Relaxed structures from a DFT study of Sn on B's site at the coherent twin boundary on (111) in BN (F-43m)

They can include metastable forms and reference structures, such as a clean host or a free molecule. Learned potentials proposed many of the starting structures, and made any amorphous part.

A guest at one site (B191N192Sn, charge +1), relaxed in r2SCAN:
384
Lattice="7.6573 -4.4209 0 0 8.8419 0 0 0 33.382" pbc="T T T"
N 2.553 -0.296 1.437
N 1.02 2.358 1.437
N 4.085 2.358 1.437
N 6.33 -2.196 1.545
N 0.01 0.006 1.542
N 5.095 0.006 1.542
N 7.62 0.037 1.545
N 6.432 2.225 1.545
N 2.553 4.409 1.542
N 5.143 4.458 1.545
N 1.263 6.58 1.545
N 3.842 6.58 1.545
B 5.105 -2.947 2.072
B 7.568 -2.925 2.059
B 3.854 -0.826 2.059
B 6.364 -0.727 2.076
Sn 2.553 1.474 2.088
B 5.195 1.496 2.059
B 6.399 3.694 2.076
B 1.212 3.75 2.059
B 3.893 3.75 2.059
B 0 5.894 2.072
B 2.553 5.874 2.076
B 1.251 8.016 2.059
N 5.105 -2.947 3.648
N 1.281 -0.74 3.646
N 3.824 -0.74 3.646
N 6.377 -0.735 3.644
N 0 1.479 3.646
N 5.105 1.479 3.646
N 1.272 3.682 3.646
N 3.833 3.682 3.646
N 6.385 3.686 3.644
N 0 5.894 3.648
N 2.553 5.89 3.644
N 2.553 1.474 3.972
B 5.109 -1.478 4.181
B 7.651 -1.47 4.18
B 6.387 0.735 4.181
B 7.653 2.943 4.181
B 5.111 2.951 4.18
B 1.275 5.163 4.181
B 3.83 5.163 4.181
B 6.376 5.156 4.181
B 2.553 7.361 4.18
B 1.243 0.717 4.269
B 3.862 0.717 4.269
B 2.553 2.986 4.269
N 2.553 -1.474 5.738
N 5.108 -1.475 5.739
N 6.384 0.735 5.739
N 0 2.947 5.738
N 5.105 2.947 5.738
N 7.654 2.946 5.739
N 1.277 5.161 5.739
N 3.828 5.161 5.739
N 6.378 5.156 5.739
N 1.248 0.721 5.79
N 3.857 0.721 5.79
N 2.553 2.979 5.79
B 3.831 -2.21 6.268
B 6.381 -2.213 6.268
B 2.553 -0.011 6.293
B 5.12 -0.009 6.292
B 1.267 2.216 6.293
B 3.838 2.216 6.293
B 6.382 2.208 6.268
B 0.002 4.423 6.268
B 2.553 4.439 6.292
B 5.103 4.423 6.268
B 7.642 4.412 6.292
B 1.274 6.632 6.268
N 3.83 -2.209 7.821
N 6.382 -2.212 7.821
N 2.552 -0.004 7.832
N 5.114 -0.005 7.834
N 1.273 2.212 7.832
N 3.832 2.212 7.832
N 6.38 2.209 7.821
N 0.002 4.421 7.821
N 2.552 4.431 7.834
N 5.103 4.421 7.821
N 7.648 4.416 7.834
N 1.275 6.633 7.821
B 5.105 -2.947 8.354
B 7.653 -2.949 8.361
B 3.832 -0.74 8.361
B 6.385 -0.739 8.36
B 2.552 1.474 8.361
B 5.109 1.472 8.361
B 1.276 3.688 8.361
B 3.829 3.688 8.361
B 6.377 3.682 8.36
B 0 5.894 8.354
B 2.552 5.899 8.36
B 1.273 8.102 8.361
N 5.105 -2.947 9.918
N 7.656 -2.948 9.921
N 3.83 -0.738 9.921
N 6.384 -0.738 9.921
N 2.552 1.474 9.921
N 5.106 1.473 9.921
N 1.276 3.685 9.921
N 3.829 3.685 9.921
N 6.379 3.683 9.921
N 0 5.894 9.918
N 2.552 5.897 9.921
N 1.275 8.104 9.921
B 3.829 -2.21 10.449
B 6.381 -2.211 10.449
B 2.552 -0.001 10.449
B 5.106 -0.001 10.45
B 1.276 2.211 10.449
B 3.829 2.211 10.449
B 6.381 2.21 10.449
B 0 4.421 10.449
B 2.552 4.422 10.45
B 5.104 4.421 10.449
B 7.656 4.42 10.45
B 1.276 6.631 10.449
N 3.829 -2.211 12
N 6.381 -2.211 12
N 0 0 12
N 2.552 0 12
N 5.105 0 12
N 1.276 2.21 12
N 3.829 2.21 12
N 6.381 2.21 12
N 0 4.421 12
N 2.552 4.421 12
N 5.105 4.421 12
N 1.276 6.631 12
B 6.381 -3.684 12.524
B 2.552 -1.474 12.524
B 5.105 -1.474 12.524
B 1.276 0.737 12.524
B 3.829 0.737 12.524
B 6.381 0.737 12.524
B 0 2.947 12.524
B 2.552 2.947 12.524
B 5.105 2.947 12.524
B 1.276 5.158 12.524
B 3.829 5.158 12.524
B 0 7.368 12.524
N 6.381 -3.684 14.078
N 2.552 -1.474 14.077
N 5.105 -1.474 14.078
N 1.276 0.737 14.077
N 3.829 0.737 14.077
N 6.381 0.737 14.078
N 0 2.947 14.077
N 2.552 2.947 14.077
N 5.105 2.947 14.077
N 1.276 5.158 14.078
N 3.829 5.158 14.078
N 0 7.368 14.078
B 5.105 -2.947 14.6
B 1.276 -0.737 14.6
B 3.829 -0.737 14.6
B 6.381 -0.737 14.6
B 0 1.473 14.6
B 2.552 1.473 14.599
B 5.105 1.473 14.6
B 1.276 3.684 14.6
B 3.829 3.684 14.6
B 6.381 3.684 14.6
B 0 5.894 14.6
B 2.552 5.894 14.6
N 5.105 -2.948 16.156
N 1.276 -0.737 16.155
N 3.829 -0.737 16.155
N 6.381 -0.737 16.156
N 0 1.473 16.155
N 2.552 1.473 16.155
N 5.105 1.473 16.155
N 1.276 3.684 16.155
N 3.829 3.684 16.155
N 6.381 3.684 16.156
N 0 5.894 16.156
N 2.552 5.894 16.156
B 3.829 -2.211 16.676
B 6.381 -2.211 16.676
B 0 0 16.676
B 2.552 0 16.676
B 5.105 0 16.676
B 1.276 2.21 16.676
B 3.829 2.21 16.676
B 6.381 2.21 16.676
B 0 4.421 16.676
B 2.552 4.421 16.676
B 5.105 4.421 16.676
B 1.276 6.631 16.676
N 3.829 -2.211 18.234
N 6.381 -2.211 18.234
N 0 0 18.234
N 2.552 0 18.234
N 5.105 0 18.234
N 1.276 2.21 18.234
N 3.829 2.21 18.234
N 6.381 2.21 18.234
N 0 4.421 18.234
N 2.552 4.421 18.234
N 5.105 4.421 18.234
N 1.276 6.631 18.234
B 6.381 -3.684 18.752
B 2.552 -1.474 18.752
B 5.105 -1.474 18.752
B 1.276 0.737 18.752
B 3.829 0.737 18.752
B 6.381 0.737 18.752
B 0 2.947 18.752
B 2.552 2.947 18.752
B 5.105 2.947 18.752
B 1.276 5.158 18.752
B 3.829 5.158 18.752
B 0 7.368 18.752
N 6.381 -3.684 20.313
N 2.552 -1.474 20.313
N 5.105 -1.474 20.313
N 1.276 0.737 20.313
N 3.829 0.737 20.313
N 6.381 0.737 20.313
N 0 2.947 20.313
N 2.552 2.947 20.313
N 5.105 2.947 20.313
N 1.276 5.157 20.313
N 3.829 5.157 20.313
N 0 7.368 20.313
B 5.105 -2.948 20.83
B 1.276 -0.737 20.83
B 3.829 -0.737 20.83
B 6.381 -0.737 20.83
B 0 1.473 20.83
B 2.552 1.473 20.83
B 5.105 1.473 20.83
B 1.276 3.684 20.83
B 3.829 3.684 20.83
B 6.381 3.684 20.83
B 0 5.894 20.83
B 2.552 5.894 20.83
N 5.105 -2.948 22.392
N 1.276 -0.737 22.392
N 3.829 -0.737 22.392
N 6.381 -0.737 22.392
N 0 1.473 22.392
N 2.552 1.473 22.392
N 5.105 1.473 22.392
N 1.276 3.684 22.392
N 3.829 3.684 22.392
N 6.381 3.684 22.392
N 0 5.894 22.392
N 2.552 5.894 22.392
B 3.829 -2.211 22.907
B 6.381 -2.211 22.907
B 0 0 22.907
B 2.552 0 22.907
B 5.105 0 22.907
B 1.276 2.21 22.907
B 3.829 2.21 22.907
B 6.381 2.21 22.907
B 0 4.421 22.907
B 2.552 4.421 22.907
B 5.105 4.421 22.907
B 1.276 6.631 22.907
N 3.829 -2.211 24.472
N 6.381 -2.211 24.472
N 0 0 24.472
N 2.552 0 24.471
N 5.105 0 24.472
N 1.276 2.21 24.471
N 3.829 2.21 24.471
N 6.381 2.21 24.472
N 0 4.421 24.472
N 2.552 4.421 24.472
N 5.105 4.421 24.472
N 1.276 6.631 24.472
B 6.381 -3.684 24.99
B 2.552 -1.474 24.99
B 5.105 -1.474 24.99
B 1.276 0.737 24.989
B 3.829 0.737 24.989
B 6.381 0.737 24.99
B 0 2.947 24.99
B 2.552 2.947 24.989
B 5.105 2.947 24.99
B 1.276 5.157 24.99
B 3.829 5.157 24.99
B 0 7.368 24.99
N 6.381 -3.684 26.569
N 2.552 -1.474 26.57
N 5.105 -1.474 26.569
N 1.277 0.737 26.569
N 3.828 0.737 26.569
N 6.381 0.737 26.569
N 0 2.947 26.57
N 2.552 2.947 26.569
N 5.105 2.947 26.57
N 1.276 5.157 26.569
N 3.829 5.157 26.569
N 0 7.368 26.569
B 3.829 -2.211 27.084
B 6.381 -2.211 27.084
B 0.001 0 27.083
B 2.553 0 27.084
B 5.104 0 27.083
B 1.276 2.21 27.084
B 3.829 2.21 27.084
B 6.381 2.21 27.084
B 0 4.421 27.084
B 2.553 4.42 27.083
B 5.105 4.421 27.084
B 1.276 6.631 27.084
N 0.002 0.001 28.65
N 5.103 0.001 28.65
N 2.553 4.419 28.65
N 6.38 -2.21 28.653
N 2.553 0 28.653
N 1.277 2.21 28.653
N 3.828 2.21 28.653
N 6.382 2.211 28.653
N -0.001 4.421 28.653
N 5.106 4.421 28.653
N 1.276 6.63 28.653
N 3.829 6.63 28.653
B 5.105 -2.947 29.165
B 1.276 -0.737 29.162
B 3.829 -0.737 29.162
B 6.377 -0.735 29.16
B 0 1.474 29.162
B 2.553 1.473 29.163
B 5.105 1.474 29.162
B 1.276 3.684 29.162
B 3.829 3.684 29.162
B 6.385 3.686 29.16
B 0 5.894 29.165
B 2.553 5.889 29.16
N 5.105 -2.947 30.74
N 1.278 -0.738 30.735
N 3.827 -0.738 30.735
N 6.372 -0.732 30.728
N 0 1.475 30.735
N 2.553 1.473 30.74
N 5.105 1.475 30.735
N 1.274 3.683 30.735
N 3.831 3.683 30.735
N 6.39 3.689 30.728
N 0 5.894 30.74
N 2.553 5.884 30.728
B 6.384 -3.681 31.247
B 5.1 -1.473 31.247
B 7.641 -1.464 31.231
B 1.275 0.736 31.244
B 3.83 0.736 31.244
B 6.378 0.74 31.247
B 2.553 2.948 31.244
B 5.121 2.956 31.231
B 1.275 5.153 31.247
B 3.83 5.153 31.247
B 2.553 7.349 31.231
B 0.005 7.369 31.247
N 6.386 -3.676 32.827
N 5.095 -1.473 32.827
N 7.624 -1.454 32.785
N 1.274 0.735 32.831
N 3.831 0.735 32.831
N 6.376 0.745 32.827
N 2.553 2.95 32.831
N 5.139 2.967 32.785
N 1.272 5.149 32.827
N 3.833 5.149 32.827
N 2.553 7.329 32.785
N 0.01 7.369 32.827
B 6.362 -2.203 33.337
B 2.553 -0.071 33.286
B 0 0 33.345
B 5.105 0 33.345
B 7.641 0.013 33.337
B 1.215 2.246 33.286
B 3.89 2.246 33.286
B 6.4 2.218 33.337
B 2.553 4.421 33.345
B 5.121 4.434 33.337
B 1.274 6.611 33.337
B 3.832 6.611 33.337

A guest at one site (B191N192Sn, charge +1), relaxed in r2SCAN:
384
Lattice="7.6573 -4.4209 0 0 8.8419 0 0 0 33.382" pbc="T T T"
Sn 0 0 0.003
N 3.825 -2.208 1.559
N 6.377 -2.213 1.561
N 2.553 0.006 1.561
N 5.105 0 1.563
N 1.281 2.208 1.561
N 3.833 2.213 1.559
N 6.386 2.208 1.561
N 0 4.417 1.559
N 2.553 4.421 1.563
N 5.105 4.427 1.561
N 1.272 6.629 1.561
N 0 0 1.888
B 5.099 -2.943 2.096
B 3.834 -0.738 2.096
B 6.38 -0.731 2.096
B 2.559 1.478 2.096
B 5.101 1.47 2.096
B 1.278 3.69 2.096
B 3.824 3.683 2.096
B 0 5.888 2.096
B 2.557 5.891 2.096
B 1.31 -0.756 2.184
B 0 1.512 2.184
B 6.348 3.665 2.184
N 5.105 -2.947 3.653
N 1.304 -0.753 3.706
N 3.832 -0.739 3.654
N 6.382 -0.733 3.654
N 0 1.506 3.706
N 2.553 1.474 3.653
N 5.102 1.473 3.654
N 1.276 3.688 3.654
N 3.826 3.682 3.654
N 6.353 3.668 3.706
N 0 5.895 3.653
N 2.556 5.893 3.654
B 6.372 -3.678 4.209
B 2.568 -1.482 4.208
B 5.107 -1.472 4.184
B 1.286 0.743 4.209
B 3.829 0.735 4.184
B 6.379 0.738 4.184
B 2.551 2.949 4.184
B 5.09 2.939 4.208
B 0 2.966 4.208
B 1.279 5.159 4.184
B 3.828 5.155 4.184
B 0 7.357 4.209
N 6.378 -3.682 5.749
N 5.107 -1.473 5.737
N 1.279 0.739 5.749
N 3.828 0.736 5.737
N 6.38 0.739 5.737
N 2.551 2.948 5.737
N 1.277 5.16 5.737
N 3.83 5.157 5.737
N 0 7.365 5.749
N 2.562 -1.479 5.751
N 5.096 2.942 5.751
N 0 2.958 5.751
B 3.833 -2.213 6.271
B 6.381 -2.206 6.272
B 0 0 6.272
B 2.557 -0.001 6.272
B 5.105 0 6.265
B 1.277 2.215 6.272
B 3.825 2.208 6.271
B 6.378 2.208 6.272
B 0 4.426 6.271
B 2.553 4.421 6.265
B 5.101 4.42 6.272
B 1.28 6.629 6.272
N 3.832 -2.212 7.82
N 6.381 -2.209 7.82
N 0 0 7.82
N 2.554 0 7.82
N 5.105 0 7.817
N 1.277 2.212 7.82
N 3.826 2.209 7.82
N 6.38 2.21 7.82
N 0 4.425 7.82
N 2.553 4.421 7.817
N 5.104 4.421 7.82
N 1.278 6.631 7.82
B 1.277 -0.737 8.35
B 3.83 -0.737 8.349
B 6.381 -0.735 8.349
B 0 1.475 8.35
B 5.104 1.473 8.349
B 1.276 3.686 8.349
B 3.828 3.684 8.349
B 6.38 3.684 8.35
B 2.554 5.894 8.349
B 5.106 -2.947 8.351
B 2.552 1.474 8.351
B 0 5.895 8.351
N 5.106 -2.947 9.914
N 1.277 -0.736 9.913
N 3.829 -0.737 9.913
N 6.381 -0.736 9.913
N 0 1.474 9.913
N 2.552 1.474 9.914
N 5.105 1.474 9.913
N 1.277 3.685 9.913
N 3.828 3.684 9.913
N 6.381 3.684 9.913
N 0 5.896 9.914
N 2.553 5.895 9.913
B 3.829 -2.21 10.44
B 6.381 -2.21 10.44
B 0 0.001 10.44
B 2.553 0 10.44
B 5.105 0 10.44
B 1.276 2.211 10.44
B 3.829 2.211 10.44
B 6.381 2.211 10.44
B 0 4.422 10.44
B 2.553 4.421 10.44
B 5.105 4.421 10.44
B 1.277 6.632 10.44
N 3.829 -2.21 11.993
N 6.381 -2.21 11.993
N 0 0.001 11.993
N 2.553 0 11.993
N 5.105 0.001 11.993
N 1.276 2.211 11.993
N 3.829 2.211 11.993
N 6.381 2.211 11.993
N 0 4.422 11.993
N 2.553 4.421 11.993
N 5.105 4.421 11.993
N 1.277 6.632 11.993
B 6.381 -3.684 12.515
B 2.553 -1.473 12.515
B 5.105 -1.473 12.515
B 1.276 0.737 12.515
B 3.829 0.737 12.515
B 6.381 0.737 12.515
B 0 2.948 12.515
B 2.553 2.948 12.515
B 5.105 2.948 12.515
B 1.277 5.158 12.515
B 3.829 5.158 12.515
B 0 7.369 12.515
N 6.381 -3.684 14.071
N 2.553 -1.473 14.071
N 5.105 -1.473 14.071
N 1.276 0.737 14.071
N 3.829 0.737 14.071
N 6.381 0.737 14.071
N 0 2.948 14.071
N 2.553 2.948 14.071
N 5.105 2.948 14.071
N 1.276 5.158 14.071
N 3.829 5.158 14.071
N 0 7.369 14.071
B 5.105 -2.947 14.591
B 1.276 -0.736 14.591
B 3.829 -0.736 14.592
B 6.381 -0.736 14.592
B 0 1.474 14.591
B 2.553 1.474 14.591
B 5.105 1.474 14.592
B 1.276 3.685 14.592
B 3.829 3.685 14.592
B 6.381 3.685 14.591
B 0 5.895 14.591
B 2.553 5.895 14.592
N 5.105 -2.947 16.15
N 1.276 -0.736 16.15
N 3.829 -0.736 16.15
N 6.381 -0.736 16.15
N 0 1.474 16.15
N 2.553 1.474 16.15
N 5.105 1.474 16.15
N 1.276 3.685 16.15
N 3.829 3.685 16.15
N 6.381 3.685 16.15
N 0 5.895 16.15
N 2.553 5.895 16.15
B 3.829 -2.21 16.668
B 6.381 -2.21 16.668
B 0 0.001 16.668
B 2.553 0.001 16.668
B 5.105 0.001 16.668
B 1.276 2.211 16.668
B 3.829 2.211 16.668
B 6.381 2.211 16.668
B 0 4.421 16.668
B 2.553 4.421 16.668
B 5.105 4.421 16.668
B 1.276 6.632 16.668
N 3.829 -2.21 18.229
N 6.381 -2.21 18.229
N 0 0 18.229
N 2.553 0 18.229
N 5.105 0 18.229
N 1.276 2.211 18.229
N 3.829 2.211 18.229
N 6.381 2.211 18.229
N 0 4.421 18.229
N 2.553 4.421 18.229
N 5.105 4.421 18.229
N 1.276 6.632 18.229
B 6.381 -3.684 18.745
B 2.553 -1.473 18.746
B 5.105 -1.473 18.745
B 1.276 0.737 18.745
B 3.829 0.737 18.745
B 6.381 0.737 18.745
B 0 2.948 18.745
B 2.553 2.948 18.745
B 5.105 2.948 18.746
B 1.276 5.158 18.745
B 3.829 5.158 18.745
B 0 7.369 18.745
N 6.381 -3.684 20.308
N 2.553 -1.473 20.308
N 5.105 -1.473 20.308
N 1.276 0.737 20.308
N 3.829 0.737 20.308
N 6.381 0.737 20.308
N 0 2.948 20.308
N 2.553 2.948 20.308
N 5.105 2.948 20.308
N 1.276 5.158 20.308
N 3.829 5.158 20.308
N 0 7.369 20.308
B 5.105 -2.947 20.823
B 1.276 -0.736 20.823
B 3.829 -0.736 20.823
B 6.381 -0.736 20.823
B 0 1.474 20.823
B 2.553 1.474 20.823
B 5.105 1.474 20.823
B 1.276 3.684 20.823
B 3.829 3.685 20.823
B 6.381 3.685 20.823
B 0 5.895 20.823
B 2.553 5.895 20.823
N 5.105 -2.947 22.388
N 1.276 -0.736 22.388
N 3.829 -0.736 22.388
N 6.381 -0.737 22.388
N 0 1.474 22.388
N 2.553 1.474 22.388
N 5.105 1.474 22.388
N 1.277 3.684 22.388
N 3.829 3.684 22.388
N 6.381 3.684 22.388
N 0 5.895 22.388
N 2.553 5.895 22.388
B 3.829 -2.21 22.901
B 6.381 -2.21 22.901
B 0 0 22.901
B 2.553 0.001 22.901
B 5.105 0 22.901
B 1.277 2.211 22.901
B 3.829 2.211 22.901
B 6.382 2.211 22.901
B 0 4.421 22.901
B 2.553 4.421 22.901
B 5.105 4.421 22.901
B 1.276 6.632 22.901
N 3.829 -2.21 24.468
N 6.381 -2.21 24.468
N 0 0 24.469
N 2.553 0.001 24.468
N 5.105 0 24.468
N 1.277 2.211 24.468
N 3.829 2.211 24.468
N 6.382 2.211 24.468
N 0 4.421 24.468
N 2.553 4.421 24.468
N 5.105 4.422 24.468
N 1.276 6.632 24.468
B 6.381 -3.684 24.984
B 2.552 -1.473 24.983
B 5.105 -1.473 24.985
B 1.276 0.737 24.984
B 3.829 0.737 24.985
B 6.381 0.737 24.985
B 0 2.947 24.984
B 2.553 2.948 24.985
B 5.106 2.948 24.983
B 1.277 5.158 24.985
B 3.829 5.158 24.985
B 0 7.369 24.984
N 6.381 -3.684 26.568
N 2.551 -1.472 26.564
N 5.104 -1.473 26.567
N 1.276 0.737 26.568
N 3.83 0.738 26.567
N 6.381 0.736 26.567
N 0 2.945 26.564
N 2.553 2.948 26.567
N 5.107 2.949 26.564
N 1.276 5.157 26.567
N 3.828 5.158 26.567
N 0 7.369 26.568
B 3.825 -2.208 27.077
B 6.381 -2.21 27.079
B 0 0 27.08
B 2.553 0 27.079
B 5.105 0 27.081
B 1.277 2.211 27.079
B 3.833 2.213 27.077
B 6.381 2.211 27.079
B 0 4.416 27.077
B 2.553 4.421 27.081
B 5.105 4.421 27.079
B 1.276 6.632 27.079
N 3.82 -2.205 28.644
N 3.838 2.216 28.644
N 0 4.411 28.644
N 6.379 -2.211 28.65
N 0 0 28.656
N 2.553 0.002 28.65
N 5.105 0 28.655
N 1.278 2.21 28.65
N 6.383 2.209 28.65
N 2.553 4.421 28.655
N 5.105 4.423 28.65
N 1.275 6.63 28.65
B 5.089 -2.938 29.147
B 2.569 1.483 29.147
B 0 5.876 29.147
B 1.277 -0.737 29.16
B 3.826 -0.733 29.163
B 6.38 -0.741 29.163
B 0 1.475 29.16
B 5.11 1.475 29.163
B 1.278 3.68 29.163
B 3.832 3.688 29.163
B 6.38 3.684 29.16
B 2.548 5.896 29.163
N 5.071 -2.927 30.701
N 1.279 -0.738 30.747
N 3.824 -0.729 30.742
N 6.377 -0.745 30.742
N 0 1.477 30.747
N 2.587 1.494 30.701
N 5.115 1.474 30.742
N 1.281 3.676 30.742
N 3.834 3.692 30.742
N 6.379 3.683 30.747
N 0 5.856 30.701
N 2.543 5.895 30.742
B 6.32 -3.649 31.201
B 1.337 0.772 31.201
B 0 7.298 31.201
B 2.553 -1.473 31.261
B 5.089 -1.461 31.253
B 3.848 0.745 31.253
B 6.379 0.717 31.253
B 0 2.948 31.261
B 5.105 2.948 31.261
B 2.569 2.96 31.253
B 1.279 5.138 31.253
B 3.81 5.166 31.253
N 6.125 -3.536 32.734
N 1.533 0.885 32.734
N 0 7.072 32.734
N 2.543 -1.468 32.84
N 5.067 -1.436 32.842
N 6.368 0.686 32.842
N 3.88 0.751 32.842
N 0 2.936 32.84
N 2.591 2.985 32.842
N 5.115 2.953 32.84
N 1.29 5.107 32.842
N 3.778 5.172 32.842
B 3.811 -2.2 33.373
B 6.317 -2.144 33.357
B 2.642 0.023 33.357
B 5.105 0 33.37
B 6.356 2.122 33.357
B 3.846 2.221 33.373
B 1.341 2.277 33.357
B 0 4.401 33.373
B 2.553 4.421 33.37
B 5.016 4.444 33.357
B 1.302 6.543 33.357
